Relaxed point defects in SbBiNb2O8 (P21)

Each is one defect in a periodic cell, named by the atoms that it adds and removes. Nearby atoms may have rearranged, and its site needn't be the most stable one. Unless it was free, the lattice is the bulk crystal's, which may come from another functional.

O in place of one Bi atom (Bi7Nb16O65Sb8, charge -2, atomic moments summing to 0.8 μB), loosely relaxed in r2SCAN:
96
Lattice="-0.1047 0 11.2673 -9.913 0 -5.5935 0 -11.8076 0" pbc="T T T"
O -8.196 -4.78 -4.625
O -9.064 -6.992 -3.665
O -6.522 -10.431 -3.386
O -8.593 -2.336 -3.302
Bi -7.53 -5.811 -2.603
O -6.313 -7.945 -2.216
Nb -9.912 -2.932 -2.186
Nb -4.992 -2.828 -2.204
O -3.812 -9.444 -2.063
O -8.794 -9.358 -2.003
O -5.728 -1.11 -1.824
O -9.216 -4.72 -1.701
O -4.237 -4.692 -1.698
O -6.503 -10.516 -0.852
O -3.343 -6.989 -0.799
O -1.464 -3.551 -0.788
O -6.543 -3.525 -0.817
O -8.26 -6.944 -0.738
Nb -7.402 -8.88 -0.538
Nb -2.477 -8.841 -0.547
O -9.092 -2.289 -0.367
O -4.026 -2.375 -0.347
Sb -5.28 -0.092 -0.169
Sb -0.273 -0.02 -0.081
Sb -9.691 -5.949 0.185
Sb -4.733 -5.933 0.189
O -1.053 -8.14 0.459
O -5.995 -8.083 0.56
Nb -2.521 -2.97 0.608
Nb -7.562 -2.928 0.586
O -8.493 -9.466 0.844
O -3.574 -9.439 0.812
O -6.761 -1.057 0.801
O -1.691 -1.095 0.839
O -3.32 -4.764 1.043
O -8.36 -4.704 1.068
O -0.832 -10.615 1.761
O -5.817 -10.578 1.902
O -9.135 -6.989 1.959
O -4.132 -6.972 1.956
O -6.16 -3.555 2.031
O -1.253 -3.608 2.136
Nb -5.066 -8.814 2.24
Nb -0.035 -8.84 2.235
O -8.61 -2.207 2.397
O -3.598 -2.218 2.404
Bi -7.487 -11.687 2.664
Bi -2.45 -11.741 2.674
Bi -7.615 -5.854 2.998
Bi -2.559 -5.848 2.951
O -1.448 -8.078 3.257
O -6.405 -8.082 3.371
Nb -5.008 -2.998 3.402
O -8.807 -9.48 3.524
Nb -9.965 -2.935 3.486
O -3.822 -9.409 3.582
O -5.901 -1.12 3.599
O -0.93 -1.093 3.714
O -9.245 -4.733 3.888
O -4.216 -4.731 3.902
O -1.709 -10.644 4.615
O -6.765 -10.726 4.659
O -8.326 -7.011 4.848
O -6.495 -3.588 4.808
O -3.287 -6.954 4.884
O -1.593 -3.552 4.86
Nb -7.529 -8.922 5.044
Nb -2.508 -8.844 5.055
O -9.049 -2.318 5.231
O -4.111 -2.206 5.205
Sb -5.272 -0.221 5.299
Sb -0.331 -0.066 5.432
Sb -9.699 -5.941 5.848
Sb -4.757 -5.935 5.761
O -0.955 -8.202 6.017
O -6.037 -8.378 6.128
Nb -7.505 -2.889 6.243
Nb -2.605 -2.921 6.238
O -6.627 -1.187 6.297
O -8.708 -9.379 6.378
O -1.761 -1.07 6.427
O -3.52 -9.325 6.493
O -3.488 -4.693 6.676
O -0.856 -10.623 7.397
O -5.418 -10.876 7.487
O -4.286 -6.964 7.579
O -6.226 -3.575 7.725
O -1.301 -3.519 7.734
Nb -0.14 -8.831 7.806
Nb -5.135 -8.793 7.906
O -3.658 -2.168 8.013
Bi -2.45 -11.744 8.343
Bi -2.767 -5.766 8.633
O -1.492 -8.13 8.912
O -0.937 -1.078 9.382
O -1.753 -10.633 10.296

O in place of one Sb atom (Bi8Nb16O65Sb7, charge +1), loosely relaxed in r2SCAN:
96
Lattice="-0.1047 0 11.2673 -9.913 0 -5.5935 0 -11.8076 0" pbc="T T T"
O -8.312 -4.719 -4.596
O -9.078 -6.97 -3.696
O -8.58 -2.171 -3.248
Bi -7.43 -11.702 -3.04
Bi -7.537 -5.699 -2.732
O -5.819 -1.147 -2.383
Nb -5.067 -2.785 -2.187
O -6.146 -8.29 -2.131
O -8.64 -9.373 -1.981
O -9.124 -4.664 -1.739
O -4.584 -5.103 -1.49
O -6.919 -10.929 -0.897
O -1.518 -3.592 -0.851
O -3.144 -7.102 -0.765
O -8.305 -6.981 -0.769
O -6.561 -3.352 -0.808
Nb -2.386 -9.018 -0.562
Nb -7.479 -8.744 -0.576
O -4.025 -2.377 -0.478
O -9.165 -2.252 -0.355
O -6.109 -0.019 -0.126
Sb -4.484 -6.144 0.195
Sb -9.69 -5.949 0.254
O -0.888 -8.297 0.441
O -5.921 -7.47 0.467
Nb -2.556 -2.926 0.527
Nb -7.616 -2.905 0.622
O -6.974 -0.776 0.748
O -3.567 -9.368 0.803
O -1.633 -1.138 0.805
O -8.429 -9.303 0.888
O -8.294 -4.7 1.011
O -3.449 -4.708 1.042
O -6.024 -10.183 1.815
O -0.684 -10.643 1.878
O -9.116 -6.932 1.986
O -4 -6.925 1.963
O -6.164 -3.335 2.002
O -1.215 -3.631 2.054
Nb -0.047 -8.821 2.189
Nb -4.977 -8.734 2.331
O -8.582 -2.16 2.399
O -3.534 -2.194 2.369
Bi -2.401 -11.71 2.641
Bi -7.404 -11.538 2.736
Bi -7.542 -5.863 3.04
Bi -2.574 -5.657 3.083
O -1.37 -8.141 3.314
O -6.282 -7.878 3.443
Nb -9.954 -2.997 3.413
Nb -4.965 -2.86 3.385
Nb -0.036 -2.947 3.373
O -3.834 -9.474 3.589
O -8.721 -9.38 3.613
O -0.958 -1.122 3.717
O -5.772 -0.955 3.655
O -4.291 -4.657 3.839
O -9.206 -4.722 3.945
O -1.707 -10.664 4.627
O -6.557 -10.532 4.67
O -3.316 -6.994 4.847
O -1.618 -3.633 4.778
O -6.559 -3.479 4.764
O -8.275 -6.954 4.895
Nb -2.438 -8.871 5.083
Nb -7.428 -8.817 5.147
O -4.108 -2.27 5.24
O -9.127 -2.304 5.286
Sb -0.343 -0.178 5.45
Sb -5.257 -0.07 5.467
Sb -9.755 -5.955 5.81
Sb -4.768 -6.061 5.852
O -0.984 -8.181 6.105
O -5.947 -8.126 6.188
Nb -2.628 -3.007 6.215
Nb -7.539 -2.933 6.204
O -6.786 -1.065 6.309
O -3.536 -9.478 6.429
O -8.433 -9.449 6.547
O -1.783 -1.124 6.462
O -3.417 -4.779 6.689
O -5.815 -10.62 7.433
O -0.848 -10.589 7.536
O -4.142 -7.04 7.587
O -1.16 -3.607 7.631
O -6.291 -3.68 7.722
Nb -5 -8.926 7.886
Nb -0.094 -8.836 7.895
O -3.601 -2.427 8.057
Bi -2.466 -11.789 8.346
Bi -2.75 -5.831 8.686
O -1.417 -8.037 8.969
O -3.688 -9.547 9.137
O -0.919 -1.152 9.352
O -1.693 -10.762 10.339
Sb -0.266 -0.239 11.075

O in place of one Sb atom (Bi8Nb16O65Sb7, charge +3), loosely relaxed in r2SCAN:
96
Lattice="-0.1047 0 11.2673 -9.913 0 -5.5935 0 -11.8076 0" pbc="T T T"
O -8.347 -4.68 -4.587
O -9.087 -6.94 -3.698
O -8.607 -2.089 -3.231
Bi -7.484 -11.659 -3.103
Bi -7.576 -5.651 -2.723
O -5.816 -1.073 -2.404
O -6.123 -8.265 -2.158
Nb -5.211 -2.75 -2.125
O -8.724 -9.317 -1.972
O -9.105 -4.523 -1.659
O -4.562 -5.073 -1.471
O -7.14 -10.94 -0.917
O -1.67 -10.867 -0.9
O -3.048 -7.111 -0.84
O -8.283 -6.878 -0.789
O -1.539 -3.648 -0.834
O -6.655 -3.196 -0.787
Nb -7.455 -8.656 -0.7
Nb -2.345 -9.08 -0.623
O -3.989 -2.27 -0.515
O -9.22 -1.767 -0.252
O -6.224 -11.75 -0.153
Sb -4.383 -6.19 0.184
Sb -9.693 -5.892 0.234
O -0.836 -8.317 0.357
O -5.839 -7.446 0.461
Nb -2.586 -2.921 0.521
O -3.529 -9.367 0.769
Nb -7.617 -2.81 0.768
O -1.618 -1.165 0.849
O -6.98 -0.715 0.787
O -8.023 -9.136 0.965
O -3.457 -4.688 1.045
O -8.406 -4.572 1.017
O -0.682 -10.636 1.852
O -3.873 -6.958 1.943
O -5.822 -10.346 1.963
O -9.142 -6.951 1.973
O -6.205 -3.248 1.98
Nb -9.829 -8.914 2.117
Nb -0.07 -8.794 2.147
O -1.189 -3.599 2.069
Nb -4.933 -8.776 2.293
O -3.545 -2.213 2.36
O -8.646 -2.131 2.446
Bi -2.42 -11.654 2.58
Bi -7.401 -11.526 2.781
Bi -7.524 -5.93 3.031
Bi -2.571 -5.669 3.086
O -1.386 -8.091 3.265
O -6.24 -7.893 3.396
Nb -9.987 -3.054 3.447
Nb -0.074 -2.874 3.362
Nb -4.937 -2.847 3.429
O -3.723 -9.455 3.57
O -8.643 -9.432 3.571
O -5.76 -0.982 3.698
O -4.312 -4.66 3.798
O -1.054 -1.091 3.756
O -9.205 -4.751 3.933
O -1.583 -10.656 4.629
O -6.523 -10.536 4.709
O -6.598 -3.499 4.741
O -8.238 -6.956 4.882
O -3.287 -6.979 4.895
O -1.563 -3.555 4.85
Nb -2.422 -8.822 5.05
Nb -7.42 -8.845 5.131
O -4.129 -2.295 5.243
O -9.164 -2.309 5.278
Sb -0.563 -0.256 5.532
Sb -5.244 -0.082 5.48
Sb -4.858 -6.167 5.848
Sb -9.75 -5.96 5.79
O -0.847 -8.294 5.999
O -5.892 -8.128 6.128
Nb -2.684 -3.084 6.244
Nb -7.559 -2.921 6.172
O -6.796 -1.069 6.301
O -3.457 -9.44 6.437
O -8.395 -9.435 6.568
O -1.95 -1.101 6.56
O -3.531 -4.758 6.697
O -0.111 -10.912 7.036
O -5.8 -10.611 7.41
O -4.173 -7.028 7.588
O -6.306 -3.629 7.731
O -1.229 -3.618 7.655
Nb -4.952 -8.953 7.868
O -3.617 -2.383 8.125
Bi -2.772 -0.361 8.525
Bi -2.822 -5.739 8.666
O -1.331 -8.473 8.808
O -3.751 -9.586 9.167
O -1.02 -1.232 9.379
Sb -0.293 -0.258 11.06

O in place of one Sb atom (Bi8Nb16O65Sb7, charge -1), loosely relaxed in r2SCAN:
96
Lattice="-0.1047 0 11.2673 -9.913 0 -5.5935 0 -11.8076 0" pbc="T T T"
O -8.281 -4.743 -4.597
O -9.078 -6.966 -3.685
O -8.533 -2.193 -3.259
Bi -7.4 -11.786 -3.036
Bi -7.517 -5.767 -2.705
O -6.317 -8.213 -2.272
O -5.87 -1.194 -2.286
Nb -9.915 -2.946 -2.21
Nb -4.978 -2.811 -2.221
O -8.706 -9.485 -2.062
O -3.703 -9.453 -2.076
O -4.276 -4.771 -1.729
O -9.098 -4.683 -1.736
O -6.985 -10.963 -0.89
O -3.301 -7 -0.764
O -1.428 -3.526 -0.799
O -6.461 -3.421 -0.78
O -8.255 -7.02 -0.736
Nb -7.47 -8.857 -0.517
Nb -2.474 -8.859 -0.524
O -3.962 -2.311 -0.495
O -9.061 -2.243 -0.384
O -6.142 -11.78 -0.048
Sb -4.716 -5.891 0.123
Sb -9.673 -5.993 0.238
O -5.929 -8.327 0.438
O -0.968 -8.184 0.457
Nb -2.541 -2.908 0.549
Nb -7.57 -2.939 0.597
O -1.658 -1.069 0.817
O -6.975 -0.784 0.789
O -8.523 -9.422 0.869
O -3.5 -9.445 0.882
O -8.285 -4.714 1.018
O -3.355 -4.69 0.993
O -0.762 -10.608 1.768
O -4.178 -6.932 1.916
O -9.09 -6.965 1.979
O -6.132 -3.338 2.019
O -1.175 -3.584 2.068
O -5.896 -10.478 2.157
Nb -0.021 -8.825 2.221
Nb -5.042 -8.84 2.262
O -8.559 -2.183 2.391
O -3.523 -2.172 2.38
Bi -2.415 -11.703 2.659
Bi -7.474 -11.689 2.839
Bi -2.644 -5.83 2.936
Bi -7.549 -5.864 3.049
O -1.36 -8.091 3.318
O -6.368 -7.967 3.374
Nb -4.934 -2.887 3.409
Nb -9.936 -2.943 3.468
O -8.755 -9.43 3.587
O -3.769 -9.394 3.586
O -0.881 -1.07 3.696
O -5.821 -1.041 3.736
O -4.231 -4.668 3.837
O -9.211 -4.713 3.917
O -1.667 -10.629 4.628
O -6.66 -10.625 4.777
O -3.309 -6.971 4.849
O -6.506 -3.555 4.78
O -1.513 -3.518 4.819
O -8.305 -6.958 4.875
Nb -2.474 -8.855 5.075
Nb -7.434 -8.834 5.096
O -4.067 -2.261 5.228
O -9.026 -2.287 5.25
Sb -5.251 -0.078 5.497
Sb -0.313 -0.107 5.459
Sb -9.756 -5.954 5.816
Sb -4.739 -5.994 5.838
O -5.971 -8.149 6.127
O -0.989 -8.139 6.102
Nb -7.503 -2.973 6.209
Nb -2.573 -2.956 6.225
O -6.706 -1.123 6.363
O -1.759 -1.072 6.445
O -8.539 -9.379 6.468
O -3.541 -9.441 6.451
O -3.372 -4.74 6.656
O -5.8 -10.634 7.452
O -0.881 -10.584 7.481
O -4.183 -6.994 7.578
O -6.247 -3.679 7.707
O -1.197 -3.534 7.698
Nb -5.069 -8.882 7.888
Nb -0.126 -8.838 7.887
O -3.6 -2.253 7.992
Bi -2.49 -11.749 8.359
Bi -2.716 -5.789 8.651
O -1.436 -8.066 8.979
O -0.914 -1.076 9.365
O -1.735 -10.64 10.295
Sb -0.355 -0.046 11.117

O in place of one Sb atom (Bi8Nb16O65Sb7, charge -3), loosely relaxed in r2SCAN:
96
Lattice="-0.1047 0 11.2673 -9.913 0 -5.5935 0 -11.8076 0" pbc="T T T"
O -8.274 -4.714 -4.605
O -9.056 -6.963 -3.698
O -8.549 -2.237 -3.192
Bi -7.234 -11.671 -2.703
Bi -7.501 -5.819 -2.639
O -6.317 -7.967 -2.361
Nb -4.941 -2.811 -2.175
Nb -9.91 -2.95 -2.13
O -5.669 -1.088 -2.13
O -8.769 -9.356 -2.035
O -4.266 -4.766 -1.75
O -9.174 -4.746 -1.737
O -6.459 -10.398 -1.138
O -3.288 -6.993 -0.781
O -8.194 -6.95 -0.788
O -1.42 -3.574 -0.792
O -6.516 -3.429 -0.804
Nb -2.43 -8.844 -0.567
Nb -7.325 -8.881 -0.542
O -3.947 -2.397 -0.431
O -9.266 -2.421 -0.319
Sb -9.608 -5.91 0.156
Sb -4.7 -5.921 0.179
O -7.459 -0.805 0.193
O -0.934 -8.163 0.4
O -5.9 -8.058 0.488
Nb -2.49 -2.946 0.59
Nb -7.506 -2.795 0.613
O -8.443 -9.496 0.818
O -3.467 -9.397 0.832
O -1.654 -1.077 0.819
O -8.291 -4.684 1.033
O -3.292 -4.729 1.023
O -6.309 -1.166 1.048
O -0.789 -10.597 1.782
O -5.801 -10.459 1.914
O -9.06 -6.991 1.914
O -4.095 -6.923 1.941
O -6.197 -3.56 2.115
O -1.217 -3.593 2.117
Nb -9.979 -8.843 2.203
Nb -5.022 -8.78 2.23
Nb -0.037 -8.812 2.22
O -8.579 -2.185 2.426
O -3.598 -2.211 2.383
Bi -2.451 -11.697 2.646
Bi -7.33 -11.656 2.687
Bi -7.554 -5.782 2.931
Bi -2.589 -5.748 2.985
O -1.416 -8.065 3.266
O -6.339 -8.004 3.359
Nb -4.993 -2.907 3.435
O -8.734 -9.44 3.538
Nb -9.942 -2.943 3.47
O -3.777 -9.419 3.551
O -0.977 -1.109 3.701
O -5.819 -1.051 3.776
O -9.177 -4.704 3.896
O -4.271 -4.7 3.883
O -1.727 -10.651 4.611
O -6.665 -10.62 4.663
O -1.643 -3.666 4.79
O -6.527 -3.494 4.85
O -8.303 -6.966 4.852
O -3.321 -6.966 4.861
Nb -2.505 -8.844 5.049
Nb -7.469 -8.811 5.071
O -9.076 -2.256 5.276
O -4.078 -2.301 5.253
Sb -0.361 -0.108 5.44
Sb -5.34 -0.037 5.558
Sb -4.759 -5.97 5.815
Sb -9.719 -5.944 5.817
O -0.98 -8.235 6.036
O -5.975 -8.156 6.083
Nb -2.582 -2.97 6.214
Nb -7.541 -2.918 6.279
O -3.574 -9.421 6.432
O -1.774 -1.09 6.441
O -8.544 -9.383 6.452
O -6.784 -1.049 6.454
O -3.417 -4.732 6.689
O -5.858 -10.568 7.392
O -0.839 -10.637 7.427
O -4.166 -6.996 7.545
O -6.218 -3.551 7.716
O -1.203 -3.559 7.704
Nb -5.086 -8.825 7.887
O -3.565 -2.264 8.028
Bi -2.483 -11.741 8.336
Bi -2.717 -5.769 8.635
O -1.399 -8.115 8.902
O -3.821 -9.403 9.155
O -0.953 -1.09 9.367
O -1.745 -10.653 10.271
Sb -0.346 -0.071 11.101

O in place of one Sb atom (Bi8Nb16O65Sb7, charge -5), loosely relaxed in r2SCAN:
96
Lattice="-0.1047 0 11.2673 -9.913 0 -5.5935 0 -11.8076 0" pbc="T T T"
O -8.294 -4.747 -4.626
O -9.127 -6.976 -3.695
O -8.553 -2.247 -3.292
Bi -7.353 -11.681 -2.854
Bi -7.57 -5.86 -2.663
O -6.346 -8.095 -2.352
Nb -9.944 -2.875 -2.18
Nb -4.996 -2.81 -2.164
O -8.846 -9.384 -2.102
O -5.943 -1.2 -2.082
O -4.201 -4.734 -1.812
O -9.129 -4.704 -1.697
O -6.711 -10.569 -1.105
O -8.286 -6.994 -0.841
O -3.252 -6.907 -0.833
O -1.389 -3.704 -0.721
O -6.299 -3.562 -0.703
Nb -7.428 -8.943 -0.575
Nb -2.452 -8.771 -0.614
O -3.823 -2.35 -0.544
O -8.923 -2.355 -0.415
Sb -0.297 -11.79 -0.048
Sb -9.613 -5.873 0.129
Sb -4.725 -5.862 0.065
O -0.913 -8.125 0.345
O -6.033 -8.124 0.462
Nb -2.474 -2.943 0.581
Nb -7.418 -2.833 0.622
O -3.922 -11.575 0.728
O -8.635 -9.487 0.74
O -3.507 -9.022 0.828
O -1.487 -1.236 0.909
O -8.246 -4.745 1.028
O -3.373 -4.707 0.988
O -6.799 -1.108 0.988
O -0.882 -10.586 1.66
O -9.065 -7.001 1.892
O -4.31 -6.827 1.934
O -6.133 -10.349 1.982
Nb -0.126 -8.864 2.154
Nb -5.123 -8.807 2.185
O -1.215 -3.691 2.162
O -6.188 -3.598 2.17
Bi -2.939 -11.753 2.386
O -8.68 -2.336 2.382
O -3.588 -2.316 2.367
Bi -7.457 -11.797 2.699
Bi -2.671 -5.852 2.908
Bi -7.576 -5.801 2.941
O -1.51 -8.098 3.217
O -6.333 -7.956 3.409
O -3.844 -9.51 3.479
O -8.756 -9.399 3.514
Nb -9.99 -2.953 3.541
Nb -4.981 -2.941 3.47
O -5.81 -1.048 3.722
O -0.768 -1.116 3.783
O -9.246 -4.763 3.863
O -4.214 -4.699 3.924
O -6.676 -10.628 4.722
O -1.596 -10.568 4.725
O -3.383 -7.003 4.797
O -8.335 -6.98 4.863
O -6.482 -3.559 4.866
O -1.49 -3.503 4.909
Nb -2.519 -8.909 4.992
Nb -7.5 -8.838 5.033
O -9.007 -2.328 5.213
O -4.074 -2.279 5.232
Sb -0.342 -0.087 5.473
Sb -5.313 -0.04 5.529
Sb -9.77 -5.971 5.8
Sb -4.769 -5.974 5.769
O -6.04 -8.164 6.112
O -1.124 -8.153 6.092
Nb -7.521 -2.97 6.289
Nb -2.591 -2.924 6.266
O -3.65 -9.455 6.36
O -8.583 -9.404 6.429
O -6.736 -1.1 6.41
O -1.771 -1.065 6.477
O -3.423 -4.731 6.622
O -5.826 -10.628 7.437
O -0.893 -10.605 7.512
O -4.185 -6.991 7.522
O -6.243 -3.63 7.728
Nb -5.091 -8.822 7.829
Nb -0.121 -8.813 7.774
O -1.368 -3.558 7.808
O -3.698 -2.16 7.969
Bi -2.504 -11.733 8.429
Bi -2.667 -5.744 8.557
O -1.425 -8.046 8.907
O -3.815 -9.382 9.129
O -0.996 -1.113 9.428
O -1.742 -10.61 10.295

O in place of one Sb atom (Bi8Nb16O65Sb7, charge +2, atomic moments summing to 0.9 μB), loosely relaxed in r2SCAN:
96
Lattice="-0.1047 0 11.2673 -9.913 0 -5.5935 0 -11.8076 0" pbc="T T T"
Sb -9.668 -5.978 -5.456
O -8.313 -4.724 -4.62
O -9.058 -6.972 -3.711
O -8.585 -2.132 -3.283
Bi -7.413 -11.751 -3.138
Bi -7.544 -5.635 -2.744
O -5.871 -1.159 -2.294
Nb -5.072 -2.793 -2.162
O -6.14 -8.315 -2.113
O -8.648 -9.368 -1.973
O -9.148 -4.635 -1.771
O -4.535 -5.07 -1.506
O -6.842 -10.917 -0.875
O -1.535 -3.59 -0.859
O -3.126 -7.091 -0.783
O -8.373 -6.933 -0.766
O -6.56 -3.436 -0.794
Nb -2.371 -9.01 -0.571
Nb -7.518 -8.626 -0.618
O -4.044 -2.357 -0.466
O -9.137 -2.238 -0.373
O -6.125 -11.795 -0.115
Sb -4.46 -6.125 0.184
Sb -9.787 -5.994 0.305
O -0.872 -8.283 0.434
O -5.934 -7.386 0.457
Nb -2.558 -2.918 0.522
Nb -7.654 -3.006 0.623
O -6.963 -0.75 0.661
O -3.566 -9.358 0.785
O -1.642 -1.127 0.8
O -8.326 -9.321 0.882
O -8.338 -4.745 1.011
O -3.463 -4.687 1.051
O -5.917 -10.261 1.841
O -0.689 -10.63 1.866
O -3.971 -6.928 1.949
O -9.116 -6.951 1.99
O -1.22 -3.609 2.042
O -6.178 -3.317 1.992
Nb -0.045 -8.815 2.186
Nb -9.981 -8.868 2.286
Nb -4.956 -8.724 2.319
O -8.595 -2.186 2.364
O -3.535 -2.179 2.37
Bi -2.404 -11.704 2.631
Bi -7.386 -11.454 2.807
Bi -7.541 -5.883 3.047
Bi -2.566 -5.647 3.081
O -1.354 -8.116 3.312
O -6.301 -7.907 3.407
Nb -9.953 -3.001 3.403
Nb -4.964 -2.856 3.372
Nb -0.037 -2.923 3.357
O -8.672 -9.463 3.585
O -3.815 -9.414 3.6
O -0.962 -1.108 3.712
O -5.769 -0.962 3.672
O -4.29 -4.65 3.844
O -9.213 -4.73 3.931
O -1.704 -10.646 4.623
O -6.553 -10.554 4.675
O -1.625 -3.607 4.773
O -6.553 -3.477 4.761
O -8.298 -6.985 4.875
O -3.276 -6.968 4.867
Nb -2.419 -8.86 5.077
Nb -7.427 -8.813 5.162
O -4.12 -2.25 5.241
O -9.12 -2.305 5.267
Sb -0.33 -0.161 5.441
Sb -5.202 -0.099 5.455
Sb -4.756 -6.044 5.84
O -0.92 -8.169 6.084
O -5.94 -8.156 6.171
Nb -7.55 -2.953 6.189
Nb -2.624 -2.986 6.21
O -6.766 -1.061 6.322
O -3.502 -9.444 6.442
O -8.425 -9.476 6.549
O -1.776 -1.117 6.452
O -3.444 -4.749 6.696
O -5.773 -10.636 7.431
O -0.829 -10.6 7.5
O -4.166 -7.027 7.589
O -1.191 -3.607 7.635
O -6.314 -3.67 7.733
Nb -4.981 -8.931 7.886
O -3.639 -2.389 8.052
Bi -2.461 -11.797 8.338
Bi -2.762 -5.792 8.667
O -1.366 -8.094 8.972
O -3.676 -9.543 9.134
O -0.914 -1.15 9.346
O -1.682 -10.756 10.329
Sb -0.277 -0.234 11.069

O in place of one Sb atom (Bi8Nb16O65Sb7, charge +4, atomic moments summing to 0.9 μB), loosely relaxed in r2SCAN:
96
Lattice="-0.1047 0 11.2673 -9.913 0 -5.5935 0 -11.8076 0" pbc="T T T"
O -8.364 -4.675 -4.603
O -9.074 -6.943 -3.703
O -8.616 -2.06 -3.258
Bi -7.458 -11.699 -3.169
Bi -7.592 -5.592 -2.735
O -5.825 -1.079 -2.357
O -6.128 -8.27 -2.162
Nb -5.22 -2.775 -2.109
O -8.699 -9.327 -1.963
O -9.116 -4.485 -1.655
O -4.535 -5.045 -1.495
O -1.696 -10.877 -0.871
O -7.061 -10.99 -0.831
O -3.044 -7.101 -0.848
O -8.352 -6.818 -0.79
O -1.552 -3.654 -0.842
O -6.653 -3.234 -0.767
Nb -7.488 -8.527 -0.722
Nb -2.344 -9.076 -0.611
O -3.982 -2.237 -0.521
O -9.171 -1.723 -0.248
O -6.185 -11.767 -0.138
Sb -4.383 -6.166 0.169
Sb -9.776 -5.909 0.284
O -0.827 -8.327 0.362
O -5.886 -7.356 0.447
Nb -2.592 -2.918 0.514
O -3.533 -9.346 0.773
Nb -7.663 -2.88 0.782
O -6.841 -0.743 0.761
O -8.007 -9.159 0.912
O -1.601 -1.176 0.867
O -8.434 -4.608 1.035
O -3.471 -4.675 1.053
O -0.668 -10.641 1.87
O -5.799 -10.346 1.92
O -3.872 -6.959 1.929
O -9.143 -6.961 1.973
O -6.235 -3.26 1.987
Nb -9.82 -8.932 2.105
O -1.194 -3.607 2.059
Nb -0.057 -8.802 2.154
Nb -4.916 -8.768 2.301
O -3.554 -2.212 2.358
O -8.661 -2.147 2.43
Bi -2.419 -11.657 2.581
Bi -7.379 -11.457 2.813
Bi -7.523 -5.946 3.039
Bi -2.573 -5.666 3.081
O -1.374 -8.102 3.267
Nb -0.088 -2.864 3.34
O -6.247 -7.901 3.383
Nb -4.945 -2.844 3.424
O -8.598 -9.47 3.538
O -3.734 -9.45 3.587
O -5.765 -0.98 3.709
O -4.314 -4.656 3.799
O -1.061 -1.095 3.773
O -9.215 -4.761 3.936
O -1.586 -10.656 4.639
O -6.52 -10.548 4.686
O -6.6 -3.488 4.746
O -8.257 -6.982 4.874
O -3.277 -6.981 4.89
O -1.555 -3.53 4.852
Nb -7.416 -8.832 5.146
Nb -2.412 -8.826 5.053
O -4.141 -2.29 5.244
O -9.167 -2.305 5.265
Sb -0.572 -0.258 5.548
Sb -5.222 -0.089 5.474
Sb -4.847 -6.162 5.841
Sb -9.763 -5.979 5.79
O -0.832 -8.269 6.001
O -5.889 -8.147 6.114
Nb -2.689 -3.077 6.238
Nb -7.579 -2.927 6.165
O -6.811 -1.044 6.316
O -3.442 -9.429 6.447
O -8.385 -9.468 6.564
O -1.961 -1.103 6.58
O -3.529 -4.763 6.68
O -0.1 -10.903 7.042
O -5.78 -10.62 7.394
O -4.182 -7.031 7.584
O -6.329 -3.616 7.732
O -1.235 -3.634 7.65
Nb -4.939 -8.958 7.874
O -3.634 -2.408 8.126
Bi -2.816 -5.735 8.645
Bi -2.81 -0.388 8.556
O -1.306 -8.516 8.814
Nb -0.086 -3.062 9.037
O -3.755 -9.58 9.178
O -1.031 -1.237 9.382
Sb -0.299 -0.262 11.053

O in place of one Sb atom (Bi8Nb16O65Sb7, charge -2, atomic moments summing to 0.9 μB), loosely relaxed in r2SCAN:
96
Lattice="-0.1047 0 11.2673 -9.913 0 -5.5935 0 -11.8076 0" pbc="T T T"
Sb -9.647 -5.893 -5.445
O -8.261 -4.724 -4.608
O -9.099 -6.956 -3.683
O -8.502 -2.234 -3.218
Bi -7.279 -11.689 -2.85
Bi -7.537 -5.842 -2.633
O -5.649 -1.088 -2.36
O -6.351 -7.991 -2.337
Nb -9.914 -2.933 -2.191
Nb -4.937 -2.821 -2.233
O -3.756 -9.412 -2.105
O -8.844 -9.36 -2.022
O -9.154 -4.686 -1.693
O -4.205 -4.741 -1.74
O -6.588 -10.45 -1.188
O -8.264 -6.973 -0.797
O -3.304 -7.002 -0.783
O -1.474 -3.558 -0.8
O -6.441 -3.475 -0.837
Nb -7.387 -8.909 -0.54
Nb -2.484 -8.865 -0.545
O -3.979 -2.284 -0.448
O -8.959 -2.2 -0.369
Sb -0.278 -0.049 -0.14
O -6.054 -0.657 0.116
Sb -9.69 -6.006 0.171
Sb -4.709 -5.922 0.154
O -1.001 -8.175 0.417
O -5.961 -8.103 0.502
Nb -7.541 -3.027 0.576
Nb -2.564 -2.923 0.556
O -8.503 -9.517 0.82
O -3.548 -9.441 0.832
O -1.67 -1.08 0.833
O -8.316 -4.762 1.023
O -3.332 -4.708 1.024
O -6.708 -1.157 1.153
O -0.813 -10.6 1.762
O -9.093 -7.006 1.932
O -4.135 -6.94 1.924
O -5.939 -10.479 1.996
O -6.129 -3.532 2.056
O -1.16 -3.55 2.075
Nb -5.083 -8.827 2.224
Nb -0.08 -8.805 2.218
O -8.565 -2.28 2.421
O -3.56 -2.197 2.403
Bi -2.447 -11.732 2.661
Bi -7.448 -11.613 2.903
Bi -7.582 -5.873 3.011
Bi -2.637 -5.81 2.963
O -1.467 -8.058 3.267
O -6.382 -7.984 3.367
Nb -4.989 -2.898 3.432
Nb -9.948 -2.955 3.478
O -8.734 -9.455 3.556
O -3.822 -9.421 3.557
O -0.889 -1.067 3.715
O -5.801 -1.02 3.781
O -9.229 -4.746 3.939
O -4.243 -4.672 3.885
O -1.724 -10.641 4.632
O -6.624 -10.58 4.725
O -6.535 -3.488 4.8
O -1.478 -3.511 4.847
O -8.352 -6.971 4.861
O -3.348 -6.964 4.85
Nb -2.536 -8.844 5.041
Nb -7.481 -8.797 5.113
O -9.086 -2.288 5.281
O -4.055 -2.306 5.263
Sb -0.335 -0.043 5.467
Sb -5.292 -0.042 5.567
Sb -4.757 -5.945 5.829
O -1.007 -8.209 6.054
O -6.013 -8.1 6.106
Nb -2.56 -2.956 6.238
Nb -7.54 -2.922 6.244
O -3.606 -9.395 6.427
O -6.795 -1.045 6.371
O -8.573 -9.379 6.47
O -1.725 -1.083 6.452
O -3.354 -4.753 6.66
O -0.87 -10.635 7.442
O -5.879 -10.54 7.359
O -4.187 -6.977 7.559
O -6.162 -3.566 7.655
O -1.183 -3.604 7.71
Nb -0.103 -8.868 7.822
Nb -5.102 -8.806 7.893
O -3.487 -2.281 8.047
Bi -2.501 -11.791 8.352
Bi -2.688 -5.775 8.636
O -1.424 -8.141 8.925
O -0.934 -1.091 9.365
O -1.776 -10.664 10.281
